Relaxed structures from a DFT study of the Ga vacancy at the Ga core of the 90° Shockley partial in GaAs (F-43m)

They can include metastable forms and reference structures, such as a clean host or a free molecule. Learned potentials proposed many of the starting structures, and made any amorphous part.

The defect in the dipole's cell (As288Ga287, charge -2, net moment 1 μB), relaxed in r2SCAN:
575
Lattice="19.6274 -19.6999 0.0151 21.968 19.6999 -0.0305 0 0 16.0337" pbc="T T T"
As 20.455 -16.828 0.031
Ga 22.749 -16.002 0.033
As 15.682 -13.544 0.025
As 22.632 -13.544 0.019
Ga 18.003 -12.719 0.024
Ga 24.914 -12.684 0.011
As 10.981 -10.259 0.033
As 17.969 -10.257 0.014
Ga 13.316 -9.421 0.009
Ga 20.289 -9.439 0.008
As 20.319 -6.979 0
Ga 29.483 -6.219 0.007
Ga 8.657 -6.05 0.033
As 36.215 -3.761 0.009
As 8.626 -3.57 0.039
Ga 3.851 -2.861 0.037
As 38.213 -0.433 -0.012
Ga 1.162 0.415 0.046
Ga 35.88 0.354 -0.012
Ga 13.547 0.514 -0.005
As 35.444 2.813 0.018
As 7.68 2.931 0.013
Ga 37.754 3.695 0.009
Ga 9.94 3.796 0.035
As 16.642 6.123 -0.008
As 30.597 6.101 0.029
As 23.569 6.165 -0.009
Ga 32.94 6.949 0.013
Ga 18.944 6.955 -0.012
Ga 25.906 6.985 -0.002
As 19 9.414 -0.003
As 25.958 9.452 0
Ga 14.428 10.22 0.018
Ga 21.302 10.254 -0.007
Ga 28.29 10.289 0.016
As 21.285 12.713 -0.005
As 28.295 12.765 0.006
Ga 16.679 13.497 -0.003
Ga 23.593 13.544 -0.003
As 23.505 16.001 -0.006
Ga 18.847 16.808 -0.005
As 3.517 -0.41 0.112
Ga 30.586 3.613 0.072
As 14.402 12.659 0.057
Ga 31.806 -3.004 0.159
Ga 8.315 0.523 0.165
As 32.291 -0.653 0.562
As 12.22 -3.59 1.922
As 28.741 -0.474 1.938
As 34.688 -0.521 1.917
As 14.882 -0.372 1.935
Ga 17.259 0.405 1.94
Ga 24.293 0.425 1.918
As 16.992 -16.827 2.032
Ga 19.297 -15.995 2.033
As 19.178 -13.541 2.024
As 26.058 -13.496 1.999
Ga 14.473 -12.756 2.031
Ga 21.483 -12.722 2.02
As 14.467 -10.273 2.02
As 21.441 -10.265 2.01
As 28.306 -10.239 1.987
Ga 30.618 -9.493 1.995
Ga 9.816 -9.389 2.038
Ga 16.8 -9.438 2.019
Ga 23.741 -9.435 2.007
As 30.61 -7.067 1.995
As 16.836 -6.97 2.016
As 23.762 -6.982 1.998
As 9.834 -6.899 2.036
Ga 19.171 -6.155 2.005
Ga 26.065 -6.171 1.992
Ga 12.18 -6.055 1.966
As 19.287 -3.695 2.002
As 26.15 -3.716 1.986
As 5.083 -3.646 2.043
Ga 21.622 -2.862 1.987
Ga 28.455 -2.931 1.992
Ga 35.111 -2.919 2.024
Ga 14.608 -2.818 1.962
As 21.929 -0.411 1.965
Ga 39.308 0.418 1.998
As 10.876 2.718 1.975
As 17.629 2.849 1.978
As 4.267 2.872 2.019
As 24.611 2.872 1.973
Ga 34.172 3.549 2.029
Ga 13.031 3.743 2.009
Ga 19.95 3.684 1.976
Ga 26.994 3.664 1.985
Ga 6.52 3.759 1.999
As 20.092 6.143 1.989
As 27.078 6.136 1.994
As 34.102 6.058 2.009
As 13.234 6.184 1.995
Ga 29.431 6.941 2.038
Ga 8.715 7.03 1.957
Ga 15.527 6.958 2
Ga 22.407 6.983 1.991
As 15.567 9.404 2.013
As 22.465 9.444 1.997
As 29.461 9.43 2.019
Ga 17.853 10.238 2
Ga 24.785 10.278 2.001
As 17.83 12.69 2.002
As 24.781 12.742 2.001
Ga 20.117 13.525 1.998
Ga 27.106 13.59 2.011
As 20.019 15.977 1.992
Ga 22.303 16.814 1.993
As 22.002 19.272 2.001
Ga 32.89 -6.257 2.097
Ga 7.422 -2.758 2.084
Ga 4.77 0.435 2.068
As 31.71 2.75 2.115
As 32.862 -3.828 2.183
As 7.201 -0.295 2.216
Ga 31.017 0.365 2.351
As 11.544 -0.299 3.523
Ga 27.62 0.401 3.898
Ga 35.845 0.398 3.895
Ga 9.881 3.839 3.874
As 20.456 -16.83 4.036
Ga 22.749 -16.004 4.039
As 15.689 -13.547 4.029
As 22.629 -13.549 4.025
Ga 18.008 -12.722 4.025
Ga 24.919 -12.719 4.016
As 10.98 -10.269 4.035
As 17.976 -10.263 4.017
As 24.867 -10.271 4.01
Ga 27.161 -9.466 3.996
Ga 13.307 -9.398 4.017
Ga 20.293 -9.443 4.012
As 20.324 -6.985 4.003
As 27.157 -7.032 3.997
As 13.324 -6.915 3.998
Ga 29.468 -6.321 3.996
Ga 22.635 -6.153 3.999
Ga 15.671 -6.104 4.011
Ga 8.678 -5.996 4.046
As 29.464 -3.908 3.98
As 36.248 -3.75 4.022
As 22.746 -3.697 3.988
As 15.749 -3.635 4.006
Ga 3.819 -2.871 4.029
Ga 18.121 -2.851 3.994
Ga 25.059 -2.874 3.985
Ga 11.201 -2.654 3.99
As 3.518 -0.411 4.018
As 18.38 -0.4 3.984
As 25.316 -0.421 3.96
As 38.205 -0.429 3.996
Ga 1.184 0.417 4.007
Ga 13.816 0.372 4.022
Ga 20.762 0.418 3.967
As 14.227 2.842 3.951
As 28.135 2.825 4.011
As 35.444 2.842 4.023
As 21.101 2.866 3.974
As 7.591 3.021 4.029
Ga 16.511 3.667 3.988
Ga 23.444 3.697 3.974
Ga 37.766 3.695 4.001
As 16.654 6.127 3.999
As 23.571 6.16 3.988
As 9.829 6.266 3.969
Ga 32.941 6.937 4.015
Ga 12.123 7.021 3.989
Ga 18.951 6.957 3.995
Ga 25.908 6.983 3.993
As 19.001 9.413 3.999
As 12.129 9.451 4
As 25.962 9.454 4
Ga 14.434 10.209 4.022
Ga 21.3 10.252 4.001
Ga 28.296 10.299 4.014
As 21.279 12.708 4.002
As 28.312 12.781 4.012
Ga 16.692 13.503 4.013
Ga 23.584 13.537 4.002
As 23.483 15.992 3.999
Ga 18.876 16.817 4
As 8.722 -3.501 4.066
Ga 30.573 3.592 4.11
As 30.593 6.085 4.067
As 14.424 12.641 4.056
Ga 31.683 -3.032 4.193
Ga 8.113 0.637 4.369
As 31.174 -0.629 4.702
Ga 10.35 0.58 5.396
As 28.867 -0.61 5.738
As 34.843 -0.462 5.933
As 10.908 2.944 5.904
As 16.981 -16.831 6.041
Ga 19.289 -16.002 6.041
As 19.173 -13.545 6.033
As 26.041 -13.496 6.042
Ga 14.514 -12.714 6.031
Ga 21.479 -12.726 6.029
As 21.436 -10.268 6.02
As 14.488 -10.248 6.016
As 28.303 -10.237 6.007
Ga 30.61 -9.473 6.019
Ga 9.816 -9.401 6.039
Ga 16.817 -9.428 6.016
Ga 23.736 -9.439 6.011
As 16.85 -6.967 5.999
As 23.756 -6.988 6.005
As 30.608 -7.042 6.024
As 9.829 -6.914 6.042
Ga 19.18 -6.15 6.002
Ga 26.06 -6.189 6.001
Ga 12.178 -6.068 6.026
As 5.009 -3.704 6.036
As 19.296 -3.693 5.983
As 26.128 -3.742 5.995
As 12.229 -3.595 6.029
Ga 28.432 -3.011 5.963
Ga 21.627 -2.861 5.988
Ga 35.1 -2.926 6.014
Ga 7.316 -2.82 6.029
Ga 14.618 -2.785 6.048
As 21.914 -0.41 5.966
Ga 17.255 0.412 6.029
Ga 24.243 0.44 5.965
Ga 39.347 0.419 5.985
As 4.237 2.872 6.041
As 17.66 2.857 5.987
As 24.587 2.883 5.987
Ga 13.195 3.713 5.962
Ga 19.974 3.683 5.985
Ga 26.955 3.696 5.983
Ga 34.253 3.683 6.042
Ga 6.499 3.759 6.039
As 20.102 6.144 5.996
As 34.156 6.147 6.022
As 13.243 6.167 5.98
As 27.062 6.157 6.005
Ga 8.7 7.025 5.979
Ga 15.536 6.963 6.003
Ga 22.414 6.973 5.995
Ga 29.414 6.963 6.04
As 15.57 9.408 6.024
As 22.461 9.432 6.004
As 29.452 9.441 6.024
Ga 17.863 10.23 6.004
Ga 24.777 10.254 6.006
As 17.844 12.676 6.005
As 24.754 12.713 6.008
Ga 20.126 13.529 6.009
Ga 27.07 13.544 6.007
As 20.031 15.984 6.007
Ga 22.317 16.823 6.01
As 22.062 19.286 6.008
Ga 32.906 -6.273 6.073
As 32.879 -3.839 6.137
As 6.758 -0.412 6.133
As 14.868 -0.332 6.128
Ga 4.489 0.407 6.091
As 31.917 2.815 6.133
Ga 32.591 0.43 6.398
As 10.186 -0.402 7.677
Ga 10.827 -2.785 7.929
As 25.459 -0.41 7.907
Ga 27.862 0.419 7.859
Ga 35.954 0.379 7.915
Ga 9.871 3.776 7.928
As 15.687 -13.543 8.041
As 22.627 -13.54 8.039
Ga 18.009 -12.72 8.038
Ga 24.907 -12.675 8.03
As 10.98 -10.262 8.047
As 17.973 -10.258 8.025
As 24.878 -10.229 8.021
Ga 13.318 -9.433 8.026
Ga 20.292 -9.437 8.023
Ga 27.179 -9.417 8.006
As 13.361 -6.966 8
As 20.322 -6.976 8.011
As 27.199 -6.971 8.009
Ga 29.508 -6.19 8.02
Ga 8.601 -6.12 8.046
Ga 15.703 -6.148 8.01
Ga 22.637 -6.147 8.008
As 36.24 -3.785 8.008
As 15.829 -3.693 7.991
As 22.751 -3.685 7.995
As 29.566 -3.733 8.008
Ga 18.179 -2.87 7.997
Ga 25.07 -2.854 7.988
As 18.503 -0.424 7.967
As 38.268 -0.432 8.003
Ga 20.818 0.422 7.971
As 35.456 2.819 8.035
As 7.63 2.875 8.018
As 21.114 2.872 7.993
As 28.167 2.857 7.965
As 14.344 3.006 7.99
Ga 23.447 3.707 7.994
Ga 37.772 3.699 8.026
Ga 16.621 3.752 7.995
As 30.595 6.099 8.04
As 9.832 6.214 7.97
As 16.699 6.189 8.007
As 23.566 6.162 8.005
Ga 32.937 6.95 8.023
Ga 12.13 6.985 7.981
Ga 18.989 6.995 8.004
Ga 25.9 6.974 8.013
As 12.131 9.418 7.994
As 19.018 9.442 8.014
As 25.942 9.435 8.016
Ga 14.427 10.213 8.029
Ga 21.316 10.265 8.011
Ga 28.27 10.258 8.03
As 21.286 12.718 8.016
As 28.25 12.721 8.021
Ga 16.694 13.474 8.006
Ga 23.591 13.541 8.017
As 23.49 15.994 8.019
Ga 18.868 16.801 8.012
As 20.442 -16.831 8.055
Ga 22.73 -15.999 8.051
As 8.513 -3.666 8.051
Ga 3.828 -2.871 8.056
As 3.484 -0.42 8.145
Ga 1.155 0.413 8.09
Ga 7.908 0.39 8.115
Ga 30.584 3.611 8.079
As 14.408 12.652 8.068
Ga 31.883 -3.01 8.2
Ga 13.865 0.619 8.224
As 32.444 -0.621 8.696
Ga 11.643 0.618 9.3
As 34.72 -0.609 9.786
As 12.251 -3.588 9.876
As 28.757 -0.466 9.925
Ga 24.298 0.43 9.931
As 10.961 2.936 9.917
As 19.176 -13.54 10.045
As 26.047 -13.509 10.017
Ga 14.475 -12.761 10.045
Ga 21.482 -12.72 10.042
As 14.471 -10.281 10.034
As 21.44 -10.262 10.028
As 28.3 -10.245 10.002
Ga 30.612 -9.5 10.007
Ga 16.805 -9.447 10.032
Ga 23.74 -9.427 10.025
As 30.605 -7.073 10.011
As 16.846 -6.98 10.024
As 23.764 -6.973 10.014
As 9.835 -6.905 10.043
Ga 19.177 -6.157 10.018
Ga 26.068 -6.16 10.008
Ga 12.188 -6.066 9.965
As 19.303 -3.696 10.01
As 26.154 -3.704 9.997
Ga 35.112 -3.028 10.028
Ga 21.633 -2.856 9.999
Ga 28.463 -2.925 10.005
Ga 14.685 -2.82 9.973
As 15.206 -0.407 10
As 21.942 -0.406 9.976
Ga 17.485 0.409 10.004
Ga 39.305 0.422 10.037
As 4.247 2.865 10.039
As 17.696 2.869 10.001
As 24.612 2.876 9.991
Ga 34.157 3.562 10.032
Ga 6.5 3.745 9.995
Ga 19.996 3.7 10.005
Ga 26.992 3.667 10.002
Ga 13.202 3.819 9.97
As 27.077 6.137 10.012
As 34.099 6.065 10.021
As 13.262 6.241 10.006
As 20.114 6.157 10.01
Ga 8.698 7.024 9.964
Ga 15.564 6.987 10.013
Ga 22.423 6.988 10.013
As 15.578 9.424 10.03
As 22.468 9.446 10.018
As 29.461 9.429 10.034
Ga 17.867 10.248 10.021
Ga 24.785 10.271 10.022
As 17.835 12.697 10.027
As 24.769 12.731 10.024
Ga 20.123 13.528 10.022
Ga 27.09 13.568 10.031
As 20.02 15.981 10.021
Ga 22.306 16.817 10.024
As 16.995 -16.825 10.056
Ga 19.301 -15.994 10.061
Ga 9.819 -9.395 10.055
Ga 32.893 -6.3 10.116
As 5.045 -3.673 10.066
Ga 7.368 -2.796 10.101
Ga 4.688 0.418 10.129
As 31.697 2.769 10.135
Ga 29.429 6.942 10.052
As 22.007 19.276 10.058
As 32.858 -3.872 10.226
As 7.062 -0.345 10.273
Ga 31.017 0.387 10.402
As 11.783 -0.373 11.585
Ga 11.219 -2.756 11.935
Ga 27.632 0.399 11.904
Ga 9.845 3.815 11.942
As 15.679 -13.554 12.048
As 22.628 -13.551 12.047
Ga 18.002 -12.728 12.045
Ga 24.917 -12.722 12.035
As 17.972 -10.268 12.036
As 24.865 -10.273 12.025
Ga 27.158 -9.469 12.013
Ga 13.31 -9.404 12.028
Ga 20.29 -9.445 12.031
As 20.323 -6.986 12.021
As 27.152 -7.035 12.012
As 13.335 -6.921 12
Ga 29.463 -6.329 12.015
Ga 22.634 -6.15 12.016
Ga 15.688 -6.129 12.024
As 29.452 -3.915 11.994
As 15.792 -3.666 12.012
As 22.745 -3.693 12.005
Ga 18.16 -2.86 12.012
Ga 25.058 -2.868 11.998
As 25.321 -0.415 11.974
As 38.089 -0.432 11.97
Ga 14.064 0.386 11.978
Ga 20.842 0.42 12.018
Ga 35.695 0.402 11.956
As 28.134 2.827 12.029
As 35.417 2.85 12.027
As 14.262 2.867 11.96
As 21.12 2.872 12.012
As 7.581 2.977 12.02
Ga 16.551 3.682 11.996
Ga 23.459 3.702 12.004
Ga 37.759 3.687 12.018
As 16.668 6.14 12.016
As 9.837 6.246 11.957
As 23.58 6.165 12.013
Ga 32.939 6.938 12.035
Ga 12.127 7.024 12.006
Ga 18.965 6.966 12.013
Ga 25.916 6.987 12.016
As 19.006 9.421 12.022
As 12.124 9.451 12.015
As 25.969 9.458 12.021
Ga 14.435 10.197 12.044
Ga 21.306 10.257 12.023
Ga 28.303 10.303 12.032
As 21.282 12.713 12.027
As 28.32 12.787 12.028
Ga 16.686 13.494 12.039
Ga 23.588 13.54 12.027
As 23.489 15.996 12.028
Ga 18.854 16.816 12.018
As 20.462 -16.831 12.065
Ga 22.757 -16.006 12.067
As 10.982 -10.268 12.053
Ga 8.691 -6 12.056
As 36.231 -3.756 12.064
As 8.728 -3.495 12.064
Ga 3.826 -2.868 12.068
As 3.541 -0.408 12.123
As 18.496 -0.413 12.055
Ga 1.193 0.415 12.076
Ga 30.562 3.613 12.132
As 30.588 6.099 12.083
As 14.422 12.625 12.084
Ga 31.668 -3.042 12.223
Ga 8.165 0.598 12.335
As 31.135 -0.636 12.694
Ga 10.427 0.59 13.331
As 28.845 -0.628 13.756
As 10.889 2.963 13.937
Ga 21.475 -12.73 14.049
As 21.431 -10.272 14.038
As 28.306 -10.252 14.016
As 14.485 -10.246 14.034
Ga 30.609 -9.479 14.039
Ga 16.816 -9.431 14.037
Ga 23.731 -9.444 14.027
As 30.598 -7.052 14.043
As 16.851 -6.972 14.025
As 23.748 -6.993 14.021
Ga 19.182 -6.156 14.024
Ga 26.052 -6.197 14.017
Ga 12.194 -6.07 14.023
As 26.11 -3.751 14.009
As 19.302 -3.699 14.015
As 12.258 -3.595 14.015
Ga 28.413 -3.031 13.982
Ga 21.635 -2.864 14.014
Ga 14.647 -2.83 14.031
As 34.751 -0.461 14.002
As 21.945 -0.415 14.023
Ga 24.271 0.437 14.002
Ga 39.259 0.412 13.993
As 17.637 2.856 14.018
As 24.597 2.883 14.015
Ga 13.167 3.728 13.951
Ga 19.964 3.684 14.014
Ga 26.962 3.695 14.01
As 20.098 6.144 14.019
As 34.152 6.144 14.039
As 13.24 6.176 13.995
As 27.068 6.159 14.027
Ga 8.717 7.009 13.989
Ga 15.535 6.959 14.021
Ga 22.415 6.977 14.017
As 15.569 9.404 14.047
As 22.467 9.437 14.024
As 29.458 9.452 14.045
Ga 17.859 10.231 14.027
Ga 24.787 10.267 14.026
As 17.836 12.681 14.035
As 24.776 12.728 14.027
Ga 20.118 13.534 14.028
Ga 27.099 13.569 14.03
As 20.018 15.991 14.026
Ga 22.306 16.826 14.029
As 22 19.284 14.022
As 16.97 -16.831 14.057
Ga 19.285 -16.006 14.061
As 19.166 -13.548 14.053
As 26.055 -13.5 14.052
Ga 14.509 -12.713 14.051
Ga 9.822 -9.393 14.059
As 9.844 -6.901 14.057
Ga 32.894 -6.282 14.094
As 5.061 -3.673 14.057
Ga 35.061 -2.92 14.051
Ga 7.383 -2.781 14.073
As 14.907 -0.379 14.112
Ga 17.299 0.411 14.052
As 31.894 2.831 14.141
As 4.275 2.874 14.062
Ga 34.232 3.678 14.068
Ga 6.537 3.758 14.054
Ga 29.417 6.972 14.066
As 32.852 -3.855 14.162
Ga 4.637 0.421 14.161
As 6.98 -0.357 14.263
Ga 32.464 0.433 14.422
As 10.893 -0.209 15.664
As 25.477 -0.419 15.94
Ga 27.879 0.411 15.892
As 24.874 -10.24 16.033
Ga 27.175 -9.439 16.019
As 13.353 -6.951 16.022
As 27.182 -6.997 16.023
Ga 22.635 -6.153 16.029
Ga 15.697 -6.142 16.032
As 29.518 -3.778 16.023
As 15.807 -3.687 16.025
As 22.75 -3.692 16.021
Ga 18.16 -2.877 16.02
Ga 25.07 -2.862 16.013
Ga 10.98 -2.67 15.961
As 18.461 -0.429 16.021
Ga 20.795 0.418 16.008
As 14.151 2.92 16.019
As 21.103 2.867 16.016
As 28.174 2.852 15.988
Ga 16.491 3.661 16.017
Ga 23.443 3.708 16.016
As 9.848 6.229 15.988
Ga 12.138 6.992 16.013
As 12.136 9.423 16.014
